Relaxed structures from a DFT study of Pt (Fm-3m)

They can include metastable forms and reference structures, such as a clean host or a free molecule. Learned potentials proposed many of the starting structures, and made any amorphous part.

A crystal (Pt), relaxed in rev-vdW-DF2:
1
Lattice="0 1.9771 1.9771 1.9771 0 1.9771 1.9771 1.9771 0" pbc="T T T"
Pt 0 0 0

A crystal (Pt), relaxed in r2SCAN+rVV10:
1
Lattice="0 1.9627 1.9627 1.9627 0 1.9627 1.9627 1.9627 0" pbc="T T T"
Pt 0 0 0

A crystal (Pt), relaxed in optB88-vdW:
1
Lattice="0 1.99 1.99 1.99 0 1.99 1.99 1.99 0" pbc="T T T"
Pt 0 0 0

A crystal (Pt), relaxed in RPBE:
1
Lattice="0 1.9962 1.9962 1.9962 0 1.9962 1.9962 1.9962 0" pbc="T T T"
Pt 0 0 0
